Relaxed point defects in InAlN2 (Pna21)

Each is one defect in a periodic cell, named by the atoms that it adds and removes. Nearby atoms may have rearranged, and its site needn't be the most stable one. Unless it was free, the lattice is the bulk crystal's, which may come from another functional.

In in place of one N atom (Al16In17N31, charge +2, atomic moments summing to 1.3 μB), loosely relaxed in r2SCAN:
64
Lattice="-5.7141 -6.6458 5.3598 5.7141 -6.6458 5.3598 -5.7141 6.6458 5.3598" pbc="T T T"
N -2.307 2.332 2.236
In -0.474 -0.857 2.717
N -0.367 -3.988 4.595
N -3.211 0.665 4.61
N -3.531 -2.341 4.771
N -0.615 -1.001 4.875
In -5.2 -5.827 5.378
In 0.577 -5.738 5.367
In -2.367 -4.126 5.388
In 3.396 -4.141 5.403
Al 0.43 -2.492 5.403
Al -2.441 -0.851 5.385
In -5.203 0.777 5.39
In -2.411 2.509 5.355
Al -5.28 4.155 5.382
In -5.31 -2.536 6.62
N -2.655 -7.337 7.265
N 3.259 -7.257 7.279
N 0.356 -2.63 7.277
N -2.481 -0.69 7.276
N -5.38 4.006 7.261
N 0.343 -9.248 7.504
N 0.634 -5.62 7.531
N -7.937 2.297 7.545
N -2.306 2.335 7.496
N -5.143 -5.687 7.579
N -2.208 -4.342 7.57
N -5.104 1.028 7.563
In 2.56 -9.142 7.817
In -0.658 -7.24 7.816
In -3.394 -9.18 8.079
Al -3.324 -5.791 8.083
Al 2.404 -5.825 8.107
Al -0.393 -4.137 8.077
In -0.486 -0.828 8.05
Al -3.291 0.82 8.058
Al -6.132 2.507 8.076
Al -6.277 -4.369 8.222
In -3.209 -2.492 8.266
In -6.296 -0.648 8.252
Al 0.421 -9.108 9.446
N -0.381 -10.731 9.832
N -3.192 -5.991 9.946
N -8.923 0.7 9.946
N -3.169 0.69 9.942
N -6.058 -3.997 10.029
N -0.314 -4.028 9.957
N -0.592 -7.667 10.099
N -9.181 -2.335 10.208
N -0.589 -0.978 10.224
N -3.453 -9.015 10.251
N -3.422 -2.364 10.449
N -6.321 -0.938 10.435
Al -2.41 -7.512 10.734
In -5.181 -5.879 10.725
In -2.285 -4.236 10.735
Al -8.208 -0.829 10.763
Al -2.381 -0.789 10.774
Al -5.284 -2.481 10.85
N -2.519 -7.297 12.62
N -5.107 -5.689 12.861
Al -6.235 -4.303 13.321
In -3.362 -9.116 13.4
Al -3.31 -5.803 13.427

In in place of one N atom (Al16In17N31, charge +4), loosely relaxed in r2SCAN:
64
Lattice="-5.7141 -6.6458 5.3598 5.7141 -6.6458 5.3598 -5.7141 6.6458 5.3598" pbc="T T T"
N -2.262 2.374 2.203
In -0.46 -0.84 2.706
N -0.352 -3.997 4.582
N -3.197 0.685 4.602
N -3.537 -2.347 4.797
N -0.616 -0.989 4.867
In -5.187 -5.863 5.353
In 0.576 -5.745 5.371
In 3.352 -4.152 5.369
In -2.343 -4.143 5.351
Al 0.428 -2.487 5.391
Al -2.441 -0.844 5.368
In -5.195 0.804 5.357
In -2.412 2.512 5.41
Al -5.286 4.149 5.381
In -5.309 -2.577 6.437
N -2.653 -7.32 7.265
N 3.257 -7.257 7.28
N 0.34 -2.622 7.265
N -2.544 -0.726 7.268
N -5.374 4.001 7.262
N 0.356 -9.242 7.492
N -5.14 -5.602 7.545
N 0.624 -5.599 7.534
N -5.117 0.961 7.545
N -7.932 2.274 7.542
N -2.27 -4.29 7.554
N -2.292 2.326 7.558
In 2.606 -9.155 7.819
In -0.665 -7.219 7.814
In -0.508 -0.837 8.047
In -3.395 -9.167 8.085
Al -3.337 -5.778 8.086
Al 2.416 -5.801 8.096
Al -0.416 -4.117 8.069
Al -3.3 0.809 8.065
Al -6.122 2.49 8.067
Al -6.309 -4.413 8.313
In -3.16 -2.482 8.286
In -6.334 -0.62 8.279
Al 0.463 -9.043 9.364
N -3.199 -5.999 9.948
N -0.336 -4.022 9.946
N -8.907 0.685 9.944
N -3.176 0.677 9.94
N -0.326 -10.635 9.966
N -6.061 -4.013 10.077
N -3.454 -9.011 10.25
N -0.568 -7.689 10.155
N -9.185 -2.348 10.22
N -0.598 -0.983 10.22
N -3.44 -2.365 10.403
N -6.315 -0.963 10.398
Al -2.412 -7.518 10.727
In -2.294 -4.247 10.736
In -5.177 -5.888 10.768
Al -8.21 -0.845 10.761
Al -2.387 -0.791 10.774
Al -5.284 -2.493 10.858
N -2.478 -7.343 12.626
N -5.114 -5.697 12.915
In -3.395 -9.133 13.418
Al -3.303 -5.824 13.431
Al -6.22 -4.29 13.378

In in place of one N atom (Al16In17N31, charge +6), loosely relaxed in r2SCAN:
64
Lattice="-5.7141 -6.6458 5.3598 5.7141 -6.6458 5.3598 -5.7141 6.6458 5.3598" pbc="T T T"
In -0.667 -1.099 2.773
N -0.081 -4.025 4.483
N -3.192 0.69 4.577
N -3.48 -2.401 4.893
N -0.601 -1.019 4.904
In -2.007 -3.998 5.072
Al 0.564 -2.499 5.348
Al -5.35 -2.349 5.3
In -5.182 0.834 5.333
Al -5.284 4.109 5.332
In 0.6 -5.874 5.378
In 3.359 -4.143 5.376
Al -2.485 -0.824 5.374
In -2.423 2.504 5.432
In -4.269 -4.482 6.332
N -5.329 -2.776 7.237
N 0.351 -2.726 7.186
N -2.601 -0.678 7.229
N -5.326 4.009 7.212
N -2.528 -7.307 7.297
N 3.204 -7.308 7.273
N 0.583 -5.699 7.532
N -2.366 -4.254 7.486
N 3.379 -4.264 7.542
N -5.076 0.952 7.488
N -7.926 2.38 7.64
N -2.263 2.366 7.582
In -0.627 -0.999 7.787
In 2.289 -9.144 8.027
In -0.459 -7.498 8.025
Al -0.389 -4.184 8.042
Al -6.044 2.46 7.984
In -3.36 -9.134 8.077
Al 2.408 -5.794 8.08
In -6.238 -0.702 8.087
Al -3.278 0.856 8.072
In -3.363 -2.363 8.229
Al -2.784 -5.863 8.331
Al -6.482 -3.793 8.267
N -0.378 -4.049 9.909
N -3.137 0.677 9.943
N -0.287 -10.672 10.013
N -6.096 -4.016 10.008
N -3.21 -5.918 10.07
N -0.721 -1.186 10.066
N -8.946 0.799 10.057
N -3.374 -8.959 10.233
N -0.635 -7.557 10.205
N -9.186 -2.306 10.227
N -6.335 -0.974 10.229
N -3.499 -2.35 10.326
In -5.235 -5.829 10.738
Al -2.414 -7.473 10.811
In -2.313 -4.088 10.819
Al -5.314 -2.479 10.781
Al -8.157 -0.817 10.775
Al -2.444 -0.845 10.752
N -5.388 -2.655 12.643
N -2.503 -7.314 12.688
N -5.143 -5.717 13.008
In -3.447 -9.093 13.432
Al -3.252 -5.77 13.413
Al -6.181 -4.132 13.398
In -5.406 -6.102 15.286

In in place of one N atom (Al16In17N31, charge -2), loosely relaxed in r2SCAN:
64
Lattice="-5.7141 -6.6458 5.3598 5.7141 -6.6458 5.3598 -5.7141 6.6458 5.3598" pbc="T T T"
In -0.654 -1.022 2.775
N -0.338 -3.995 4.581
N -3.186 0.662 4.574
In -5.226 -5.884 4.905
N -3.464 -2.39 4.891
N -0.647 -1.031 5.027
In 0.557 -5.778 5.394
In -2.356 -4.209 5.398
In 3.437 -4.118 5.391
Al -5.298 -2.506 5.379
Al 0.471 -2.498 5.383
Al -2.476 -0.858 5.414
In -5.181 0.816 5.394
In -2.429 2.519 5.388
Al -5.287 4.212 5.368
N 3.085 -7.383 7.219
N 0.419 -2.621 7.238
N -5.388 3.912 7.218
N -2.253 -7.354 7.279
N -5.481 -2.476 7.261
N -2.651 -0.701 7.27
In -5.061 -5.669 7.395
N -7.944 2.372 7.502
N -2.316 2.369 7.53
N 0.66 -5.653 7.553
N -2.036 -4.212 7.556
N 3.291 -4.157 7.584
N -5.107 1.002 7.562
In -0.598 -0.847 7.816
In -3.403 -9.035 8.007
In -3.454 -2.606 8.016
In 2.331 -9.2 8.073
In -0.32 -7.511 8.065
Al 2.468 -5.799 8.052
Al -0.273 -4.109 8.075
In -6.26 -0.702 8.087
Al -3.305 0.856 8.08
Al -6.14 2.47 8.068
Al -2.824 -5.808 8.159
Al -6.392 -3.852 8.154
N -0.378 -10.554 9.783
N -8.786 0.67 9.765
N -0.231 -4.008 9.945
N -3.01 -5.907 10.033
N -6.174 -3.876 10.022
N -0.681 -1.088 9.992
N -3.172 0.723 9.956
N -3.434 -8.962 10.189
N -0.543 -7.616 10.209
N -3.472 -2.347 10.175
N -6.264 -0.914 10.234
N -9.169 -2.257 10.287
In -5.174 -5.793 10.426
Al -2.36 -7.495 10.732
In -2.246 -4.045 10.711
Al -5.269 -2.433 10.742
Al -2.424 -0.842 10.686
Al -8.09 -0.774 10.757
N -2.495 -7.314 12.575
N -5.313 -2.663 12.578
N -5.133 -5.661 12.8
Al -3.273 -5.783 13.278
Al -6.188 -4.134 13.297
In -3.413 -9 13.474

In in place of one N atom (Al16In17N31, charge +3, atomic moments summing to 0.7 μB), loosely relaxed in r2SCAN:
64
Lattice="-5.7141 -6.6458 5.3598 5.7141 -6.6458 5.3598 -5.7141 6.6458 5.3598" pbc="T T T"
N -2.252 2.371 2.219
In -0.46 -0.852 2.716
N -0.359 -3.987 4.582
N -3.197 0.686 4.606
N -3.534 -2.329 4.774
N -0.614 -0.987 4.88
In 0.561 -5.76 5.335
In -5.193 -5.855 5.36
In -2.348 -4.135 5.367
In 3.354 -4.143 5.388
Al 0.428 -2.488 5.396
Al -2.441 -0.842 5.378
In -5.197 0.793 5.375
In -2.417 2.515 5.409
Al -5.282 4.151 5.38
In -5.218 -2.653 6.519
N -2.667 -7.335 7.25
N 3.271 -7.255 7.28
N 0.349 -2.62 7.27
N -2.539 -0.739 7.28
N -5.379 3.995 7.261
N 0.34 -9.225 7.508
N 0.661 -5.604 7.503
N -7.941 2.289 7.543
N -5.147 -5.627 7.556
N -2.188 -4.37 7.552
N -5.122 0.968 7.561
N -2.297 2.321 7.557
In 2.576 -9.144 7.815
In -0.678 -7.183 7.815
In -0.511 -0.835 8.048
In -3.397 -9.174 8.081
Al -3.333 -5.79 8.077
Al 2.429 -5.804 8.094
Al -0.375 -4.136 8.066
Al -3.304 0.797 8.069
Al -6.131 2.485 8.07
In -6.337 -0.711 8.184
Al -6.29 -4.403 8.323
In -3.154 -2.559 8.275
Al 0.433 -9.008 9.406
N -3.221 -5.984 9.941
N -0.321 -4.023 9.947
N -8.919 0.697 9.947
N -3.168 0.683 9.945
N -0.334 -10.623 9.977
N -0.608 -7.618 10.07
N -6.064 -4.01 10.092
N -3.457 -9.009 10.245
N -9.183 -2.343 10.211
N -0.594 -0.981 10.221
N -3.432 -2.367 10.421
N -6.321 -0.958 10.371
Al -2.424 -7.501 10.716
In -2.285 -4.249 10.738
Al -8.203 -0.837 10.747
In -5.18 -5.881 10.786
Al -2.385 -0.793 10.773
Al -5.288 -2.478 10.86
N -2.549 -7.299 12.601
N -5.131 -5.676 12.931
In -3.377 -9.116 13.406
Al -3.316 -5.805 13.435
Al -6.227 -4.268 13.391

In in place of one N atom (Al16In17N31, charge +1, atomic moments summing to 0.7 μB), loosely relaxed in r2SCAN:
64
Lattice="-5.7141 -6.6458 5.3598 5.7141 -6.6458 5.3598 -5.7141 6.6458 5.3598" pbc="T T T"
N -2.38 2.285 2.279
In -0.488 -0.856 2.71
N -0.362 -3.989 4.599
N -3.228 0.647 4.621
N -3.45 -2.348 4.684
N -0.601 -1.002 4.863
In -2.417 2.501 5.326
In -5.196 -5.812 5.383
In 0.603 -5.712 5.409
In -2.374 -4.112 5.397
In 3.451 -4.136 5.434
Al 0.439 -2.491 5.404
Al -2.431 -0.86 5.375
In -5.21 0.773 5.409
Al -5.276 4.159 5.385
In -5.587 -2.505 6.662
N -2.658 -7.335 7.287
N 3.246 -7.252 7.262
N 0.361 -2.636 7.277
N -2.452 -0.656 7.259
N -5.38 4.018 7.263
N 0.366 -9.269 7.503
N -7.921 2.289 7.52
N -2.297 2.351 7.463
N -5.145 -5.705 7.591
N 0.591 -5.634 7.565
N -2.249 -4.295 7.584
N -5.081 1.07 7.565
In 2.579 -9.149 7.807
In -0.646 -7.303 7.811
In -0.485 -0.834 8.049
Al -3.272 0.841 8.049
In -3.393 -9.185 8.086
Al 2.361 -5.856 8.126
Al -3.322 -5.782 8.088
Al -0.421 -4.128 8.086
Al -6.129 2.518 8.074
Al -6.314 -4.386 8.185
In -3.363 -2.409 8.19
In -6.22 -0.611 8.345
Al 0.479 -9.177 9.49
N -0.377 -10.798 9.746
N -3.163 -5.996 9.946
N -8.913 0.702 9.946
N -3.16 0.708 9.94
N -6.058 -3.997 10.005
N -0.307 -4.027 9.963
N -0.559 -7.713 10.144
N -9.177 -2.325 10.214
N -0.582 -0.977 10.225
N -3.441 -9.019 10.258
N -3.424 -2.355 10.43
N -6.315 -0.917 10.527
In -5.167 -5.881 10.698
In -2.293 -4.205 10.702
Al -2.395 -7.517 10.751
Al -5.274 -2.483 10.843
Al -8.21 -0.82 10.783
Al -2.382 -0.788 10.758
N -2.48 -7.298 12.64
N -5.082 -5.709 12.824
Al -6.219 -4.319 13.271
In -3.347 -9.115 13.399
Al -3.291 -5.804 13.418

In in place of one N atom (Al16In17N31, charge -1, atomic moments summing to 0.6 μB), loosely relaxed in r2SCAN:
64
Lattice="-5.7141 -6.6458 5.3598 5.7141 -6.6458 5.3598 -5.7141 6.6458 5.3598" pbc="T T T"
In -0.685 -1.029 2.787
N -0.329 -3.998 4.577
N -3.182 0.662 4.567
N -3.466 -2.385 4.885
N -0.644 -1.037 5.03
In 0.552 -5.785 5.387
In -2.348 -4.194 5.379
In 3.417 -4.115 5.362
Al -5.296 -2.504 5.369
Al 0.475 -2.504 5.383
Al -2.475 -0.857 5.412
In -5.178 0.814 5.382
In -2.423 2.506 5.391
Al -5.284 4.204 5.359
N 3.081 -7.39 7.216
N 0.448 -2.629 7.239
N -5.383 3.935 7.221
N -2.349 -7.298 7.278
N -5.46 -2.499 7.259
N -2.637 -0.692 7.266
In -5.047 -5.691 7.381
N 0.648 -5.657 7.549
N -2.033 -4.18 7.54
N -5.108 1.003 7.549
N -7.948 2.378 7.515
N -2.314 2.37 7.53
N 3.352 -4.206 7.559
In -0.587 -0.862 7.819
In -3.398 -9.056 8.012
Al 2.458 -5.815 8.047
In -3.431 -2.575 8.021
In 2.304 -9.198 8.069
In -0.374 -7.496 8.053
Al -0.27 -4.105 8.074
In -6.246 -0.703 8.083
Al -3.305 0.855 8.076
Al -6.137 2.477 8.064
Al -2.8 -5.734 8.205
Al -6.373 -3.817 8.186
N -0.384 -10.562 9.795
N -8.796 0.674 9.778
N -0.241 -4.013 9.945
N -3.019 -5.9 10.049
N -6.152 -3.906 10.024
N -0.679 -1.092 9.992
N -3.176 0.719 9.952
In 0.479 -12.53 10.234
N -3.434 -8.953 10.186
N -0.549 -7.617 10.203
N -3.477 -2.346 10.18
N -6.275 -0.927 10.235
N -9.159 -2.275 10.274
In -5.169 -5.813 10.482
Al -2.358 -7.493 10.738
In -2.246 -4.033 10.733
Al -5.27 -2.438 10.744
Al -8.1 -0.775 10.743
Al -2.425 -0.843 10.683
N -2.484 -7.323 12.585
N -5.352 -2.646 12.583
N -5.128 -5.66 12.814
Al -3.264 -5.787 13.289
Al -6.192 -4.135 13.305
In -3.383 -9.03 13.463
